Relaxed structures from a DFT study of interstitial Si in RhSi (P213)

They can include metastable forms and reference structures, such as a clean host or a free molecule. Learned potentials proposed many of the starting structures, and made any amorphous part.

A periodic cell (Rh64Si65), relaxed in r2SCAN:
129
Lattice="9.3657 9.3657 0 9.3657 0 9.3657 9.3657 -9.3657 0" pbc="T T T"
Si 15.188 2.904 0.491
Si 11.132 -6.228 0.668
Rh 7.691 -5.35 0.664
Rh 10.155 -3.961 0.724
Rh 14.764 -3.983 0.723
Si 15.639 -1.657 0.742
Si 6.234 -1.562 0.692
Rh 14.71 0.635 0.725
Rh 5.413 0.736 0.728
Rh 10.108 0.733 0.715
Si 6.298 3.079 0.742
Si 10.951 3.079 0.738
Rh 10.086 5.396 0.719
Si 10.964 7.759 0.727
Rh 10.075 -8.517 0.774
Rh 5.303 -3.889 0.757
Si 10.996 -1.602 0.751
Si 17.06 0.575 1.543
Rh 13.338 -6.29 1.648
Si 12.432 -3.951 1.616
Rh 13.323 -1.652 1.648
Rh 3.939 -1.599 1.618
Rh 18.04 -1.631 1.605
Rh 8.691 -1.539 1.625
Si 3.098 0.748 1.609
Si 12.413 0.708 1.619
Si 7.765 0.756 1.601
Rh 8.65 3.056 1.624
Si 7.768 5.408 1.601
Si 12.403 5.446 1.615
Rh 13.246 3.055 1.664
Si 7.517 -3.481 1.776
Si 8.948 -6.607 1.922
Rh 10.857 -5.46 3.049
Rh 15.676 -5.404 3.06
Si 10.1 -3.089 3.069
Si 14.783 -3.096 3.08
Rh 15.656 -0.754 3.073
Rh 20.379 -0.766 3.064
Rh 6.308 -0.733 3.058
Rh 10.993 -0.728 3.081
Si 5.443 1.589 3.07
Si 10.11 1.597 3.084
Si 14.796 1.611 3.073
Rh 10.974 3.965 3.082
Rh 15.668 3.956 3.128
Si 10.097 6.263 3.091
Si 14.73 6.296 3.138
Si 19.629 1.444 3.237
Rh 17.166 1.631 3.831
Si 13.313 -5.413 3.937
Rh 17.12 -3.072 3.945
Si 18.001 -0.757 3.932
Rh 7.742 1.598 3.947
Si 8.627 3.942 3.925
Si 13.329 8.609 3.947
Rh 12.472 -7.75 3.987
Rh 12.405 -3.103 3.955
Rh 7.751 -3.003 4.045
Si 13.306 -0.755 3.954
Si 8.645 -0.707 3.972
Rh 12.435 1.599 3.966
Si 13.309 3.929 3.969
Rh 12.42 6.294 3.976
Si 17.935 4.012 4.105
Rh 14.778 -8.662 5.394
Si 15.627 -6.3 5.377
Rh 19.45 -3.968 5.413
Rh 10.099 -3.949 5.434
Rh 14.758 -3.944 5.391
Si 10.981 -1.599 5.435
Si 15.649 -1.601 5.412
Si 20.34 -1.623 5.437
Rh 10.108 0.714 5.408
Rh 14.81 0.725 5.379
Rh 19.456 0.693 5.446
Si 10.999 3.061 5.387
Si 15.658 3.064 5.405
Si 20.324 3.071 5.437
Rh 14.766 5.411 5.42
Si 15.65 7.768 5.446
Rh 18.017 -6.35 6.22
Si 17.084 -3.893 6.242
Rh 13.306 -6.304 6.278
Si 12.439 -3.942 6.281
Rh 8.674 -1.617 6.332
Rh 13.322 -1.615 6.295
Rh 18.011 -1.598 6.279
Rh 22.691 -1.619 6.299
Si 7.778 0.711 6.282
Si 12.461 0.726 6.279
Si 17.119 0.743 6.287
Si 21.829 0.733 6.303
Rh 13.359 3.033 6.297
Rh 17.997 3.032 6.311
Si 12.472 5.422 6.278
Si 17.134 5.433 6.338
Rh 15.596 -5.443 7.642
Rh 20.437 -5.41 7.683
Rh 15.65 -0.711 7.731
Rh 25.027 -0.739 7.739
Si 24.142 1.543 7.703
Rh 15.689 3.957 7.737
Si 14.787 -3.08 7.761
Si 19.53 -3.023 7.75
Rh 10.982 -0.699 7.783
Rh 20.369 -0.714 7.752
Si 10.096 1.607 7.77
Si 14.802 1.6 7.757
Si 19.483 1.61 7.782
Rh 20.337 3.952 7.753
Si 14.793 6.279 7.767
Si 19.472 6.289 7.776
Si 18.168 -5.176 8.161
Rh 17.116 -7.814 8.641
Rh 12.417 -3.051 8.624
Rh 21.812 -3.059 8.635
Rh 17.15 -2.962 8.569
Si 22.67 -0.765 8.624
Si 13.307 -0.732 8.622
Si 18.007 -0.697 8.6
Rh 12.461 1.607 8.629
Rh 17.111 1.62 8.649
Rh 21.805 1.622 8.648
Si 13.364 3.938 8.613
Si 17.993 3.938 8.638
Si 22.634 3.988 8.574
Si 18.009 8.641 8.632
Rh 17.115 6.309 8.663

A periodic cell (Rh64Si65), relaxed in r2SCAN:
129
Lattice="9.3657 9.3657 0 9.3657 0 9.3657 9.3657 -9.3657 0" pbc="T T T"
Rh 5.437 0.656 0.511
Rh 10.006 -8.652 0.677
Si 10.964 -6.273 0.734
Rh 10.094 -3.967 0.74
Rh 14.74 -3.974 0.713
Rh 5.389 -3.933 0.739
Si 6.327 -1.636 0.697
Si 10.97 -1.593 0.744
Si 15.637 -1.608 0.734
Rh 10.083 0.732 0.722
Rh 14.754 0.723 0.708
Si 10.962 3.066 0.731
Si 15.636 3.073 0.745
Rh 10.087 5.381 0.707
Si 10.938 7.745 0.728
Si 6.289 3.08 0.761
Si 2.85 0.727 1.438
Rh 8.639 -6.318 1.613
Si 7.773 -3.952 1.615
Si 12.443 -3.944 1.596
Rh 8.662 -1.631 1.605
Rh 13.319 -1.61 1.623
Rh 17.99 -1.626 1.599
Rh 3.978 -1.541 1.65
Si 7.747 0.742 1.618
Si 17.087 0.745 1.589
Si 12.433 0.751 1.59
Rh 8.623 3.045 1.638
Rh 13.321 3.06 1.609
Si 7.788 5.444 1.569
Si 12.451 5.416 1.601
Rh 13.365 -6.374 1.687
Si 4.844 0.656 2.671
Rh 10.973 3.949 3.047
Rh 15.672 3.953 3.048
Rh 10.971 -5.422 3.055
Rh 15.729 -5.201 3.065
Si 10.09 -3.076 3.078
Si 14.779 -3 3.086
Rh 6.417 -0.87 3.089
Rh 20.287 -0.758 3.061
Rh 10.973 -0.703 3.054
Rh 15.668 -0.702 3.051
Si 10.073 1.598 3.089
Si 14.778 1.611 3.068
Si 19.414 1.583 3.076
Si 14.791 6.243 3.091
Si 10.084 6.267 3.074
Si 13.161 -5.204 3.933
Si 13.3 -0.698 3.933
Si 17.979 -0.726 3.943
Si 13.316 3.924 3.93
Si 8.668 3.968 3.932
Rh 12.416 6.242 3.936
Rh 12.34 -7.855 3.962
Si 14.662 -7.008 3.968
Rh 7.793 -3.118 3.988
Rh 12.393 -2.993 3.959
Rh 17.14 -3.008 3.995
Si 8.664 -0.756 3.96
Rh 7.709 1.635 4.027
Rh 12.417 1.629 3.951
Rh 17.105 1.624 3.966
Si 17.997 3.926 3.951
Si 13.113 8.475 4.128
Rh 14.721 -8.822 5.433
Rh 10.11 -3.967 5.412
Rh 19.466 -3.966 5.415
Rh 14.783 -3.867 5.435
Si 10.957 -1.589 5.431
Si 15.659 -1.563 5.41
Rh 10.079 0.723 5.408
Rh 14.769 0.732 5.386
Rh 19.447 0.717 5.422
Si 10.989 3.086 5.413
Si 15.66 3.083 5.417
Si 20.333 3.075 5.425
Rh 14.768 5.377 5.403
Si 15.926 -5.954 5.549
Si 20.301 -1.631 5.453
Si 15.673 7.672 5.472
Rh 13.408 -6.307 6.175
Rh 18.076 -6.274 6.341
Si 12.451 -3.914 6.3
Si 17.182 -3.869 6.331
Rh 8.656 -1.637 6.316
Rh 13.306 -1.591 6.297
Rh 18.034 -1.6 6.32
Si 7.767 0.722 6.293
Si 12.438 0.747 6.268
Si 17.14 0.75 6.285
Si 21.789 0.719 6.33
Rh 13.325 3.063 6.298
Rh 18.021 3.066 6.308
Si 12.438 5.384 6.297
Si 17.145 5.398 6.294
Rh 22.656 -1.701 6.36
Rh 10.974 -0.717 7.746
Rh 15.708 -0.738 7.694
Si 14.825 1.629 7.678
Si 24.145 1.586 7.745
Rh 15.676 3.957 7.747
Rh 20.404 3.957 7.718
Rh 15.642 -5.379 7.804
Rh 20.36 -5.401 7.761
Si 19.485 -3.082 7.785
Si 14.786 -3.047 7.784
Rh 25.037 -0.755 7.76
Rh 20.356 -0.721 7.769
Si 10.094 1.599 7.752
Si 19.474 1.606 7.77
Si 14.789 6.258 7.779
Si 19.481 6.272 7.761
Rh 17.083 -7.732 8.621
Si 22.672 -0.753 8.642
Si 13.296 -0.744 8.578
Si 17.999 -0.728 8.634
Rh 12.411 1.642 8.624
Rh 17.123 1.631 8.636
Rh 21.812 1.635 8.617
Si 13.317 3.929 8.642
Si 18.005 3.933 8.625
Si 22.688 3.938 8.618
Rh 17.113 6.283 8.639
Si 17.97 8.609 8.616
Si 18.001 -5.417 8.656
Rh 17.135 -3.076 8.653
Rh 21.783 -3.079 8.669
Rh 12.432 -3.039 8.671

A periodic cell (Rh64Si65), relaxed in r2SCAN:
129
Lattice="9.3657 9.3657 0 9.3657 0 9.3657 9.3657 -9.3657 0" pbc="T T T"
Rh 10.074 -8.661 0.71
Si 10.962 -6.301 0.732
Rh 5.404 -3.96 0.728
Rh 10.02 -3.932 0.685
Si 6.292 -1.639 0.729
Si 15.645 -1.572 0.726
Si 10.914 -1.527 0.695
Rh 5.439 0.643 0.666
Rh 10.061 0.741 0.706
Rh 14.789 0.75 0.729
Si 6.306 3.062 0.696
Si 10.955 3.092 0.741
Rh 10.075 5.407 0.718
Si 10.951 7.74 0.732
Rh 14.69 -3.963 0.847
Si 15.658 3.089 0.758
Si 12.172 -3.616 1.476
Rh 13.372 -6.476 1.587
Rh 8.651 -6.301 1.618
Si 7.741 -3.937 1.613
Rh 3.962 -1.647 1.623
Rh 8.63 -1.623 1.611
Rh 17.985 -1.625 1.613
Rh 13.312 -1.526 1.59
Si 3.058 0.65 1.553
Si 7.794 0.712 1.573
Si 12.437 0.779 1.616
Si 17.138 0.753 1.595
Rh 8.649 3.06 1.605
Rh 13.327 3.074 1.641
Si 7.762 5.417 1.601
Si 12.435 5.425 1.609
Si 5.612 1.452 2.898
Rh 11.018 -5.39 3
Rh 20.302 -0.776 3.037
Rh 10.956 -0.666 3.031
Rh 15.753 -5.512 3.063
Si 13.431 -4.668 3.061
Si 10.062 -3.056 3.093
Si 14.934 -2.865 3.092
Rh 6.313 -0.781 3.089
Rh 15.702 -0.652 3.067
Si 10.116 1.617 3.083
Si 14.795 1.643 3.093
Si 19.432 1.586 3.066
Rh 10.99 3.966 3.06
Rh 15.679 3.97 3.075
Si 10.098 6.268 3.075
Si 14.78 6.266 3.095
Rh 12.316 -7.894 3.934
Si 13.317 -0.659 3.939
Si 18.005 -0.733 3.948
Si 8.68 3.926 3.949
Si 18.022 3.94 3.937
Si 13.305 8.585 3.935
Rh 7.757 -3.075 3.978
Rh 17.125 -3.08 3.97
Rh 12.366 -2.859 3.961
Si 8.645 -0.756 3.952
Rh 7.806 1.585 3.965
Rh 12.428 1.64 3.974
Rh 17.122 1.638 3.972
Si 13.318 3.953 3.958
Rh 12.423 6.295 3.978
Si 13.887 -6.367 4.358
Rh 14.734 -4.03 5.343
Rh 14.751 -8.564 5.378
Rh 10.107 -3.979 5.388
Rh 19.456 -3.976 5.413
Si 15.652 -1.602 5.43
Si 20.323 -1.61 5.411
Rh 10.104 0.716 5.426
Rh 14.777 0.732 5.403
Rh 19.435 0.712 5.42
Si 11.008 3.088 5.436
Si 15.663 3.093 5.435
Si 20.349 3.084 5.407
Rh 14.774 5.402 5.417
Si 15.644 7.758 5.424
Si 10.942 -1.58 5.457
Si 15.88 -6.296 5.589
Rh 18.09 -6.31 6.349
Si 12.441 -3.943 6.265
Si 17.132 -3.93 6.292
Rh 8.643 -1.642 6.318
Rh 13.355 -1.632 6.313
Rh 18.002 -1.624 6.286
Rh 22.706 -1.591 6.287
Si 7.791 0.721 6.298
Si 12.458 0.734 6.292
Si 17.126 0.749 6.282
Si 21.769 0.707 6.329
Rh 13.341 3.065 6.317
Rh 18.013 3.073 6.303
Si 12.459 5.415 6.28
Si 17.134 5.408 6.295
Rh 13.293 -6.367 6.518
Si 19.46 -3.075 7.736
Rh 15.679 -0.736 7.723
Rh 20.327 -0.734 7.738
Rh 25.029 -0.697 7.721
Si 14.789 1.59 7.749
Rh 15.685 -5.382 7.769
Rh 20.378 -5.39 7.77
Si 14.779 -3.095 7.75
Rh 10.982 -0.741 7.752
Si 10.126 1.585 7.776
Si 19.462 1.614 7.757
Si 24.165 1.598 7.815
Rh 15.649 3.977 7.773
Rh 20.338 3.973 7.756
Si 14.774 6.281 7.773
Si 19.456 6.275 7.766
Rh 17.122 -7.741 8.646
Si 18.002 -5.425 8.639
Rh 12.419 -3.067 8.645
Rh 17.102 -3.058 8.631
Rh 21.818 -3.037 8.588
Si 13.307 -0.766 8.613
Si 17.976 -0.739 8.607
Si 22.675 -0.705 8.608
Rh 12.424 1.586 8.63
Rh 17.104 1.622 8.623
Si 13.316 3.928 8.645
Si 17.988 3.948 8.621
Si 17.98 8.614 8.63
Rh 21.753 1.604 8.698
Si 22.636 3.972 8.715
Rh 17.059 6.298 8.672
